Relaxed surfaces of Ca2Ti5O9 (P-1)

Miller indices refer to the conventional cell with roughly a = 5.3 Å, b = 11.7 Å, c = 6.2 Å, alpha = 97.6°, beta = 107.1°, gamma = 99.0°. A slab's termination, or an adsorbate's site, needn't be the most stable one. Unless it was free, the lattice is the bulk crystal's, which may come from another functional.

A (10-1) slab with OH added as an adsorbate (8 Ca, 1 H, 37 O and 20 Ti atoms, net moment 1 μB), relaxed in r2SCAN+U with the first 19 atoms held:
66
Lattice="6.8614 0 0 -2.7757 11.4039 0 0 0 23.6136" pbc="T T F"
O 2.438 3.113 6.207
Ca 0.135 3.22 6.391
O 5.058 1.703 6.668
O 5.071 4.563 6.737
Ti 3.016 1.408 6.872
Ti 3.027 4.813 7.015
O 0.976 0.639 7.06
O 0.946 5.412 7.187
Ti 5.825 0.088 7.278
O 0.851 10.896 7.312
Ti -1.047 6.174 7.484
Ti -1.083 9.903 7.497
O 3.693 6.583 7.608
O -0.391 8.012 7.693
O 3.632 9.674 7.677
Ca 1.948 8.035 7.844
O 0.334 3.061 8.641
Ca 4.905 3.069 8.644
O 3.01 1.639 8.88
O 2.982 4.432 9.006
Ti 0.893 1.171 9.073
Ti 0.898 4.831 9.166
O 5.685 0.43 9.323
O -1.132 5.538 9.437
Ti 0.844 11.216 9.391
O -1.164 10.595 9.628
Ti 3.695 6.216 9.66
O 1.626 6.593 9.838
Ti 3.697 9.842 9.754
O 1.607 9.464 9.887
Ca -0.256 8.026 10.161
O 4.275 8.013 10.185
Ca 2.732 2.972 10.947
O 5.078 2.956 10.94
O 0.891 1.503 11.227
O 0.862 4.376 11.284
Ti 5.661 1.139 11.364
O 3.67 0.374 11.473
Ti 5.679 4.772 11.453
O 3.598 5.447 11.699
Ti -1.117 11.156 11.712
O 3.672 10.555 11.782
Ti 1.534 6.176 11.928
Ti 1.607 9.787 12.038
O -0.505 6.515 12.144
O -0.517 9.328 12.208
Ca 4.491 7.846 12.502
O 2.197 7.894 12.501
Ca 0.578 2.885 13.31
O 5.726 1.278 13.435
O 2.912 2.947 13.418
O 5.708 4.334 13.461
Ti 3.59 1.038 13.606
Ti 3.688 4.723 13.622
O 1.641 0.069 13.788
Ti 3.528 10.86 13.826
O 1.467 5.532 13.915
O 1.519 10.319 14.062
Ti -0.522 9.559 14.213
Ti -0.402 5.981 14.303
O 4.372 6.347 14.392
O 4.297 9.246 14.443
Ca 2.373 7.725 14.731
O 0.044 7.816 14.745
O -0.306 5.239 16.017
H -1.089 5.373 16.557

A (10-1) slab with OH added as an adsorbate (8 Ca, 1 H, 37 O and 20 Ti atoms, net moment 1 μB), relaxed in r2SCAN+U with the first 19 atoms held:
66
Lattice="6.8614 0 0 -2.7757 11.4039 0 0 0 23.6136" pbc="T T F"
O 2.438 3.113 6.207
Ca 0.135 3.22 6.391
O 5.058 1.703 6.668
O 5.071 4.563 6.737
Ti 3.016 1.408 6.872
Ti 3.027 4.813 7.015
O 0.976 0.639 7.06
O 0.946 5.412 7.187
Ti 5.825 0.088 7.278
O 0.851 10.896 7.312
Ti -1.047 6.174 7.484
Ti -1.083 9.903 7.497
O 3.693 6.583 7.608
O -0.391 8.012 7.693
O 3.632 9.674 7.677
Ca 1.948 8.035 7.844
O 0.334 3.061 8.641
Ca 4.905 3.069 8.644
O 3.01 1.639 8.88
O 2.978 4.431 9.005
Ti 0.887 1.169 9.076
Ti 0.894 4.835 9.168
O 5.671 0.421 9.301
O -1.136 5.533 9.44
Ti 0.827 11.22 9.387
O -1.176 10.597 9.638
Ti 3.684 6.212 9.664
O 1.621 6.604 9.827
Ti 3.692 9.845 9.76
O 1.586 9.487 9.921
Ca -0.246 8.013 10.173
O 4.265 8.009 10.164
Ca 2.744 2.954 10.914
O 5.096 2.953 10.929
O 0.901 1.51 11.219
O 0.899 4.365 11.292
Ti 5.661 1.072 11.358
Ti 5.695 4.724 11.441
O 3.601 0.403 11.553
O 3.637 5.41 11.68
Ti -1.217 11.144 11.744
O 3.639 10.509 11.758
Ti 1.612 6.13 11.949
Ti 1.623 9.784 12.049
O -0.473 6.535 12.097
O -0.496 9.35 12.234
O 2.163 7.917 12.514
Ca 4.457 7.918 12.464
Ca 0.572 2.859 13.277
O 5.675 1.303 13.369
O 2.975 2.83 13.409
O 5.717 4.361 13.502
Ti 3.609 0.972 13.556
Ti 3.613 4.754 13.622
O 1.617 0.132 13.81
O 1.603 5.506 13.919
O 1.402 10.515 14.016
Ti -0.47 6.13 14.077
Ti 3.579 11.035 14.199
Ti -0.564 9.528 14.252
O 4.316 6.361 14.359
O 4.316 9.246 14.369
Ca 2.434 7.694 14.769
O 0.11 7.846 14.869
O 6.07 0.1 16.048
H -0.065 0.431 16.585

A (10-1) slab with OH added as an adsorbate (8 Ca, 1 H, 37 O and 20 Ti atoms, net moment 1 μB), relaxed in r2SCAN+U with the first 19 atoms held:
66
Lattice="6.8614 0 0 -2.7757 11.4039 0 0 0 23.6136" pbc="T T F"
O 2.438 3.113 6.207
Ca 0.135 3.22 6.391
O 5.058 1.703 6.668
O 5.071 4.563 6.737
Ti 3.016 1.408 6.872
Ti 3.027 4.813 7.015
O 0.976 0.639 7.06
O 0.946 5.412 7.187
Ti 5.825 0.088 7.278
O 0.851 10.896 7.312
Ti -1.047 6.174 7.484
Ti -1.083 9.903 7.497
O 3.693 6.583 7.608
O -0.391 8.012 7.693
O 3.632 9.674 7.677
Ca 1.948 8.035 7.844
O 0.334 3.061 8.641
Ca 4.905 3.069 8.644
O 3.01 1.639 8.88
O 2.982 4.432 9.007
Ti 0.892 1.177 9.072
Ti 0.903 4.839 9.171
O 5.685 0.451 9.309
O -1.129 5.541 9.44
Ti 0.851 11.231 9.399
O -1.151 10.629 9.637
Ti 3.686 6.222 9.662
O 1.624 6.609 9.812
Ti 3.721 9.873 9.761
O 1.596 9.489 9.983
Ca -0.247 7.992 10.161
O 4.278 8.025 10.154
O 5.095 2.953 10.923
Ca 2.751 2.959 10.968
O 0.891 1.499 11.226
O 0.887 4.376 11.286
Ti 5.678 1.153 11.388
O 3.662 0.389 11.476
Ti 5.691 4.758 11.455
O 3.646 5.438 11.663
O 3.615 10.558 11.761
Ti -1.16 11.173 11.76
Ti 1.617 6.142 11.951
O -0.47 6.548 12.097
Ti 1.636 9.817 12.057
O -0.441 9.368 12.199
O 2.178 7.914 12.469
Ca 4.457 7.911 12.453
Ca 0.579 2.968 13.322
O 5.751 1.311 13.367
O 2.916 2.964 13.404
O 5.678 4.396 13.492
Ti 3.634 1.034 13.612
Ti 3.554 4.795 13.628
O 1.682 0.079 13.829
O 1.558 5.545 13.914
O 1.53 10.293 13.936
Ti -0.521 6.166 14.097
Ti -0.534 9.527 14.242
Ti 3.629 11.033 14.201
O 4.347 9.25 14.328
O 4.304 6.416 14.366
Ca 2.41 7.801 14.737
O 0.094 7.856 14.896
O 6.04 0.095 16.037
H 6.727 0.427 16.621

A (10-1) slab with OH added as an adsorbate (8 Ca, 1 H, 37 O and 20 Ti atoms, net moment 1 μB), relaxed in r2SCAN+U with the first 19 atoms held:
66
Lattice="6.8614 0 0 -2.7757 11.4039 0 0 0 23.6136" pbc="T T F"
O 2.438 3.113 6.207
Ca 0.135 3.22 6.391
O 5.058 1.703 6.668
O 5.071 4.563 6.737
Ti 3.016 1.408 6.872
Ti 3.027 4.813 7.015
O 0.976 0.639 7.06
O 0.946 5.412 7.187
Ti 5.825 0.088 7.278
O 0.851 10.896 7.312
Ti -1.047 6.174 7.484
Ti -1.083 9.903 7.497
O 3.693 6.583 7.608
O -0.391 8.012 7.693
O 3.632 9.674 7.677
Ca 1.948 8.035 7.844
O 0.334 3.061 8.641
Ca 4.905 3.069 8.644
O 3.01 1.639 8.88
O 2.981 4.432 9.008
Ti 0.891 1.174 9.071
Ti 0.9 4.838 9.17
O 5.681 0.449 9.31
O -1.131 5.54 9.44
Ti 0.848 11.228 9.396
O -1.155 10.62 9.636
Ti 3.684 6.217 9.661
O 1.623 6.606 9.815
Ti 3.715 9.868 9.76
O 1.598 9.488 9.978
O 4.274 8.024 10.149
Ca -0.246 7.994 10.158
O 5.09 2.951 10.925
Ca 2.746 2.958 10.963
O 0.887 1.496 11.231
O 0.883 4.373 11.287
Ti 5.675 1.15 11.391
O 3.662 0.371 11.481
Ti 5.687 4.754 11.457
O 3.644 5.441 11.666
O 3.611 10.554 11.757
Ti -1.166 11.164 11.751
Ti 1.611 6.138 11.953
O -0.473 6.542 12.099
Ti 1.633 9.81 12.064
O -0.44 9.357 12.187
Ca 4.457 7.901 12.443
O 2.174 7.909 12.474
Ca 0.573 2.974 13.322
O 5.755 1.303 13.369
O 2.913 2.961 13.407
O 5.669 4.393 13.492
Ti 3.638 1.038 13.612
Ti 3.549 4.793 13.629
O 1.697 0.063 13.828
O 1.547 5.536 13.915
O 1.551 10.272 13.961
Ti -0.527 6.166 14.1
Ti -0.522 9.524 14.231
Ti 3.643 11.016 14.192
O 4.352 9.234 14.307
O 4.302 6.412 14.372
Ca 2.413 7.818 14.74
O 0.09 7.855 14.903
O 6.158 0.058 16.044
H 0.02 0.4 16.575

A (10-1) slab with OH added as an adsorbate (8 Ca, 1 H, 37 O and 20 Ti atoms, net moment 1 μB), relaxed in r2SCAN+U with the first 19 atoms held:
66
Lattice="6.8614 0 0 -2.7757 11.4039 0 0 0 23.6136" pbc="T T F"
O 2.438 3.113 6.207
Ca 0.135 3.22 6.391
O 5.058 1.703 6.668
O 5.071 4.563 6.737
Ti 3.016 1.408 6.872
Ti 3.027 4.813 7.015
O 0.976 0.639 7.06
O 0.946 5.412 7.187
Ti 5.825 0.088 7.278
O 0.851 10.896 7.312
Ti -1.047 6.174 7.484
Ti -1.083 9.903 7.497
O 3.693 6.583 7.608
O -0.391 8.012 7.693
O 3.632 9.674 7.677
Ca 1.948 8.035 7.844
O 0.334 3.061 8.641
Ca 4.905 3.069 8.644
O 3.01 1.639 8.88
O 2.985 4.426 9.001
Ti 0.922 1.283 9.07
Ti 0.934 4.883 9.191
O 5.764 0.514 9.265
O -1.106 5.525 9.428
Ti 0.906 11.23 9.406
O -1.163 10.743 9.567
Ti 3.724 6.23 9.671
O 1.643 6.613 9.804
O 1.641 9.481 9.845
Ti 3.711 9.877 9.751
O 4.317 7.997 10.14
Ca -0.212 8.002 10.194
O 5.129 2.968 10.912
Ca 2.805 2.995 11.015
O 0.949 1.543 11.168
O 0.915 4.39 11.279
O 3.684 0.396 11.448
Ti 5.713 1.121 11.378
Ti -1.15 4.749 11.464
O 3.711 10.525 11.625
O 3.659 5.427 11.661
Ti -1.104 11.207 11.757
Ti 1.637 6.148 11.965
O -0.45 6.555 12.095
Ti 1.666 9.84 12.052
O -0.454 9.384 12.184
O 2.186 7.942 12.434
Ca 4.484 7.944 12.451
Ca 0.598 2.956 13.333
O 5.786 1.309 13.36
O 2.946 2.974 13.409
O 5.705 4.405 13.5
Ti 3.668 1.032 13.606
Ti 3.579 4.811 13.639
O 1.7 0.122 13.81
O 1.583 5.559 13.913
O 1.548 10.347 14.029
Ti -0.499 6.188 14.097
Ti -0.491 9.567 14.224
Ti 3.625 11.047 14.242
O 4.367 9.28 14.319
O 4.323 6.44 14.354
Ca 2.426 7.852 14.725
O 0.12 7.873 14.878
O 6.13 0.18 16.068
H 0.002 0.53 16.582

A (10-1) slab with OH added as an adsorbate (8 Ca, 1 H, 37 O and 20 Ti atoms, net moment 1 μB), relaxed in r2SCAN+U with the first 19 atoms held:
66
Lattice="6.8614 0 0 -2.7757 11.4039 0 0 0 23.6136" pbc="T T F"
O 2.438 3.113 6.207
Ca 0.135 3.22 6.391
O 5.058 1.703 6.668
O 5.071 4.563 6.737
Ti 3.016 1.408 6.872
Ti 3.027 4.813 7.015
O 0.976 0.639 7.06
O 0.946 5.412 7.187
Ti 5.825 0.088 7.278
O 0.851 10.896 7.312
Ti -1.047 6.174 7.484
Ti -1.083 9.903 7.497
O 3.693 6.583 7.608
O -0.391 8.012 7.693
O 3.632 9.674 7.677
Ca 1.948 8.035 7.844
O 0.334 3.061 8.641
Ca 4.905 3.069 8.644
O 3.01 1.639 8.88
O 2.988 4.436 9.007
Ti 0.927 1.289 9.079
Ti 0.923 4.884 9.196
O 5.794 0.445 9.285
O -1.109 5.549 9.433
Ti 0.896 11.231 9.419
O -1.201 10.751 9.579
Ti 3.714 6.205 9.666
O 1.655 6.619 9.8
Ti 3.724 9.796 9.768
O 1.645 9.497 9.86
O 4.328 8.031 10.149
Ca -0.187 8.008 10.212
O 5.123 3.006 10.903
Ca 2.816 2.996 11.035
O 0.979 1.569 11.171
O 0.921 4.411 11.281
Ti 5.711 1.096 11.382
O 3.646 0.332 11.472
Ti 5.704 4.75 11.468
O 3.656 5.466 11.665
O 3.671 10.485 11.731
Ti -1.19 11.212 11.768
Ti 1.629 6.154 11.972
O -0.447 6.577 12.098
Ti 1.66 9.848 12.074
O -0.437 9.404 12.195
O 2.181 7.98 12.425
Ca 4.491 7.974 12.479
Ca 0.582 2.934 13.335
O 5.768 1.328 13.385
O 2.945 2.994 13.418
O 5.711 4.421 13.507
Ti 3.671 1.048 13.606
Ti 3.585 4.828 13.643
O 1.691 0.137 13.821
O 1.594 5.602 13.916
O 1.544 10.353 14.042
Ti -0.495 6.207 14.1
Ti -0.497 9.594 14.243
Ti 3.621 11.065 14.257
O 4.326 6.457 14.357
O 4.364 9.289 14.356
Ca 2.424 7.87 14.739
O 0.114 7.891 14.881
O 6.158 0.231 16.08
H 0.036 0.581 16.581

A (10-1) slab with OH added as an adsorbate (8 Ca, 1 H, 37 O and 20 Ti atoms, net moment 1 μB), relaxed in r2SCAN+U with the first 19 atoms held:
66
Lattice="6.8614 0 0 -2.7757 11.4039 0 0 0 23.6136" pbc="T T F"
O 2.438 3.113 6.207
Ca 0.135 3.22 6.391
O 5.058 1.703 6.668
O 5.071 4.563 6.737
Ti 3.016 1.408 6.872
Ti 3.027 4.813 7.015
O 0.976 0.639 7.06
O 0.946 5.412 7.187
Ti 5.825 0.088 7.278
O 0.851 10.896 7.312
Ti -1.047 6.174 7.484
Ti -1.083 9.903 7.497
O 3.693 6.583 7.608
O -0.391 8.012 7.693
O 3.632 9.674 7.677
Ca 1.948 8.035 7.844
O 0.334 3.061 8.641
Ca 4.905 3.069 8.644
O 3.01 1.639 8.88
O 2.981 4.432 9.007
Ti 0.895 1.177 9.069
Ti 0.901 4.838 9.172
O 5.684 0.457 9.313
O -1.131 5.538 9.44
Ti 0.849 11.223 9.392
O -1.155 10.625 9.637
Ti 3.687 6.218 9.664
O 1.622 6.604 9.82
Ti 3.715 9.864 9.759
O 1.598 9.482 9.945
Ca -0.243 7.999 10.158
O 4.277 8.019 10.158
O 5.09 2.953 10.915
Ca 2.754 2.965 10.966
O 0.896 1.5 11.229
O 0.888 4.373 11.291
Ti 5.684 1.144 11.389
O 3.68 0.331 11.485
Ti 5.688 4.748 11.454
O 3.642 5.435 11.668
O 3.612 10.544 11.754
Ti -1.176 11.164 11.761
Ti 1.611 6.134 11.953
Ti 1.635 9.782 12.049
O -0.467 6.543 12.103
O -0.436 9.367 12.194
O 2.182 7.921 12.479
Ca 4.472 7.899 12.456
O 5.747 1.296 13.345
Ca 0.58 2.96 13.321
O 2.921 2.95 13.4
O 5.676 4.385 13.49
Ti 3.635 1.012 13.608
Ti 3.553 4.783 13.629
O 1.682 0.074 13.823
O 1.557 5.535 13.911
O 1.539 10.267 13.977
Ti -0.523 6.155 14.106
Ti -0.521 9.525 14.246
Ti 3.627 11.02 14.205
O 4.354 9.239 14.329
O 4.305 6.403 14.373
Ca 2.412 7.809 14.75
O 0.095 7.842 14.899
O 6.123 0.17 16.028
H -0.02 0.541 16.546

A (10-1) slab with OH added as an adsorbate (8 Ca, 1 H, 37 O and 20 Ti atoms, net moment 1 μB), relaxed in r2SCAN+U with the first 19 atoms held:
66
Lattice="6.8614 0 0 -2.7757 11.4039 0 0 0 23.6136" pbc="T T F"
O 2.438 3.113 6.207
Ca 0.135 3.22 6.391
O 5.058 1.703 6.668
O 5.071 4.563 6.737
Ti 3.016 1.408 6.872
Ti 3.027 4.813 7.015
O 0.976 0.639 7.06
O 0.946 5.412 7.187
Ti 5.825 0.088 7.278
O 0.851 10.896 7.312
Ti -1.047 6.174 7.484
Ti -1.083 9.903 7.497
O 3.693 6.583 7.608
O -0.391 8.012 7.693
O 3.632 9.674 7.677
Ca 1.948 8.035 7.844
O 0.334 3.061 8.641
Ca 4.905 3.069 8.644
O 3.01 1.639 8.88
O 2.978 4.435 9.013
Ti 0.89 1.166 9.081
Ti 0.897 4.822 9.165
O 5.68 0.425 9.307
O -1.141 5.527 9.435
Ti 0.839 11.218 9.398
O -1.167 10.594 9.645
Ti 3.686 6.214 9.659
O 1.608 6.602 9.846
Ti 3.692 9.861 9.754
O 1.606 9.473 9.884
O 4.264 8.004 10.151
Ca -0.249 8.059 10.158
Ca 2.76 2.902 10.947
O 5.107 2.962 10.931
O 0.907 1.51 11.233
O 0.896 4.365 11.285
Ti 5.672 1.065 11.394
Ti 5.71 4.717 11.414
O 3.626 0.368 11.493
O 3.62 5.419 11.679
O 3.659 10.51 11.761
Ti -1.174 11.167 11.767
Ti 1.596 6.152 11.923
O -0.469 6.547 12.09
Ti 1.631 9.823 12.054
O -0.482 9.358 12.225
Ca 4.451 7.994 12.443
O 2.136 7.91 12.459
Ca 0.557 2.906 13.284
O 5.751 1.309 13.392
O 2.966 3.021 13.4
O 5.612 4.397 13.479
Ti 3.498 4.854 13.515
Ti 3.671 1.032 13.648
O 1.691 0.087 13.849
O 1.627 5.479 13.865
Ti -0.553 6.168 14.073
O 1.539 10.304 14.063
Ti -0.507 9.569 14.242
Ti 3.604 11.021 14.238
O 4.262 6.397 14.326
O 4.336 9.241 14.362
Ca 2.396 7.908 14.738
O 0.078 7.81 14.862
O 6.106 0.182 16.065
H -0.026 0.557 16.565

A (10-1) slab with OH added as an adsorbate (8 Ca, 1 H, 37 O and 20 Ti atoms, net moment 1 μB), relaxed in r2SCAN+U with the first 19 atoms held:
66
Lattice="6.8614 0 0 -2.7757 11.4039 0 0 0 23.6136" pbc="T T F"
O 2.438 3.113 6.207
Ca 0.135 3.22 6.391
O 5.058 1.703 6.668
O 5.071 4.563 6.737
Ti 3.016 1.408 6.872
Ti 3.027 4.813 7.015
O 0.976 0.639 7.06
O 0.946 5.412 7.187
Ti 5.825 0.088 7.278
O 0.851 10.896 7.312
Ti -1.047 6.174 7.484
Ti -1.083 9.903 7.497
O 3.693 6.583 7.608
O -0.391 8.012 7.693
O 3.632 9.674 7.677
Ca 1.948 8.035 7.844
O 0.334 3.061 8.641
Ca 4.905 3.069 8.644
O 3.01 1.639 8.88
Ti 0.91 1.177 9.048
O 2.977 4.436 9.009
Ti 0.893 4.841 9.169
O 5.685 0.438 9.335
O -1.127 5.553 9.45
Ti 0.811 11.205 9.384
O -1.189 10.575 9.625
Ti 3.686 6.203 9.67
O 1.632 6.607 9.824
Ti 3.694 9.814 9.759
O 1.616 9.462 9.884
Ca -0.235 7.989 10.156
O 4.288 8.015 10.176
O 5.057 2.995 10.912
Ca 2.712 2.989 11.005
O 0.908 1.478 11.162
Ti 5.71 1.106 11.315
O 0.888 4.408 11.284
O 3.683 0.275 11.475
Ti 5.688 4.711 11.477
O 3.632 5.451 11.695
Ti -1.167 11.16 11.708
O 3.638 10.476 11.79
Ti 1.596 6.109 11.95
O -0.468 6.558 12.118
Ti 1.654 9.758 12.053
O -0.422 9.368 12.205
O 2.186 7.965 12.456
Ca 4.491 7.96 12.48
O 5.681 1.334 13.186
O 2.878 2.985 13.474
Ti 3.602 1.087 13.56
O 5.687 4.403 13.552
Ca 0.499 2.847 13.746
Ti 3.558 4.826 13.655
O 1.714 0.093 13.751
O 1.581 5.629 13.946
O 1.585 10.369 14.008
Ti -0.509 6.196 14.101
Ti 3.677 11.125 14.139
Ti -0.47 9.595 14.234
O 4.312 6.465 14.365
O 4.356 9.364 14.429
Ca 2.407 7.837 14.729
O 0.096 7.902 14.902
O -0.12 1.217 15.491
H 0.492 1.01 16.202

A (10-1) slab with OH added as an adsorbate (8 Ca, 1 H, 37 O and 20 Ti atoms, net moment 1 μB), relaxed in r2SCAN+U with the first 19 atoms held:
66
Lattice="6.8614 0 0 -2.7757 11.4039 0 0 0 23.6136" pbc="T T F"
O 2.438 3.113 6.207
Ca 0.135 3.22 6.391
O 5.058 1.703 6.668
O 5.071 4.563 6.737
Ti 3.016 1.408 6.872
Ti 3.027 4.813 7.015
O 0.976 0.639 7.06
O 0.946 5.412 7.187
Ti 5.825 0.088 7.278
O 0.851 10.896 7.312
Ti -1.047 6.174 7.484
Ti -1.083 9.903 7.497
O 3.693 6.583 7.608
O -0.391 8.012 7.693
O 3.632 9.674 7.677
Ca 1.948 8.035 7.844
O 0.334 3.061 8.641
Ca 4.905 3.069 8.644
O 3.01 1.639 8.88
O 2.982 4.431 9.006
Ti 0.89 1.172 9.071
Ti 0.898 4.836 9.169
O 5.68 0.428 9.32
O -1.134 5.537 9.441
Ti 0.833 11.228 9.406
O -1.17 10.588 9.624
Ti 3.684 6.212 9.664
O 1.623 6.601 9.823
Ti 3.693 9.842 9.752
O 1.6 9.486 9.91
Ca -0.245 8.004 10.171
O 4.27 8.016 10.172
Ca 2.741 2.937 10.94
O 5.096 2.948 10.919
O 0.88 1.487 11.217
O 0.89 4.361 11.284
Ti 5.661 1.151 11.352
Ti 5.701 4.744 11.451
O 3.657 0.417 11.567
O 3.651 5.433 11.674
Ti -1.121 11.147 11.707
O 3.661 10.549 11.777
Ti 1.619 6.118 11.95
Ti 1.595 9.781 12.046
O -0.469 6.523 12.105
O -0.529 9.311 12.223
O 2.167 7.892 12.504
Ca 4.454 7.868 12.474
Ca 0.602 2.899 13.308
O 2.938 2.914 13.29
O 5.706 1.284 13.391
O 5.703 4.357 13.491
Ti 3.587 4.722 13.614
O 1.669 0.07 13.758
Ti 3.523 10.872 13.817
Ti 3.621 1.028 13.866
O 1.58 5.514 13.923
Ti -0.515 6.129 14.097
O 1.501 10.4 14.062
Ti -0.522 9.549 14.224
O 4.314 6.363 14.37
O 4.299 9.263 14.431
Ca 2.39 7.651 14.742
O 0.078 7.847 14.88
O 3.601 1.528 15.674
H 3.745 0.899 16.383

A (10-1) slab (8 Ca, 36 O and 20 Ti atoms, net moment 2 μB), relaxed in r2SCAN+U with the first 19 atoms held:
64
Lattice="6.8614 0 0 -2.7757 11.4039 0 0 0 23.6136" pbc="T T F"
O 2.438 3.113 6.207
Ca 0.135 3.22 6.391
O 5.058 1.703 6.668
O 5.071 4.563 6.737
Ti 3.016 1.408 6.872
Ti 3.027 4.813 7.015
O 0.976 0.639 7.06
O 0.946 5.412 7.187
Ti 5.825 0.088 7.278
O 0.851 10.896 7.312
Ti -1.047 6.174 7.484
Ti -1.083 9.903 7.497
O 3.693 6.583 7.608
O -0.391 8.012 7.693
O 3.632 9.674 7.677
Ca 1.948 8.035 7.844
O 0.334 3.061 8.641
Ca 4.905 3.069 8.644
O 3.01 1.639 8.88
O 2.979 4.432 9.007
Ti 0.901 1.171 9.063
Ti 0.893 4.832 9.166
O 5.676 0.443 9.343
O -1.13 5.549 9.441
Ti 0.812 11.204 9.389
O -1.193 10.582 9.638
Ti 3.683 6.208 9.663
O 1.626 6.599 9.824
Ti 3.691 9.811 9.751
O 1.605 9.458 9.884
Ca -0.242 7.998 10.152
O 4.284 8.01 10.171
O 5.085 2.984 10.919
Ca 2.757 2.96 10.957
O 0.891 1.498 11.211
O 0.89 4.377 11.298
Ti 5.685 1.082 11.373
Ti 5.671 4.734 11.45
O 3.67 0.281 11.487
O 3.636 5.458 11.674
O 3.616 10.464 11.729
Ti -1.197 11.153 11.75
Ti 1.6 6.115 11.94
O -0.463 6.556 12.103
Ti 1.638 9.741 12.055
O -0.44 9.375 12.225
Ca 4.487 7.937 12.48
O 2.184 7.951 12.467
O 5.709 1.305 13.273
Ca 0.572 2.945 13.322
O 2.907 2.965 13.396
O 5.688 4.393 13.506
Ti 3.574 1.032 13.591
Ti 3.571 4.794 13.625
O 1.648 0.105 13.797
O 1.577 5.574 13.911
O 1.518 10.34 14.004
Ti -0.507 6.172 14.094
Ti 3.593 11.003 14.165
Ti -0.511 9.556 14.274
O 4.312 6.422 14.359
O 4.379 9.263 14.448
Ca 2.417 7.782 14.756
O 0.112 7.858 14.898
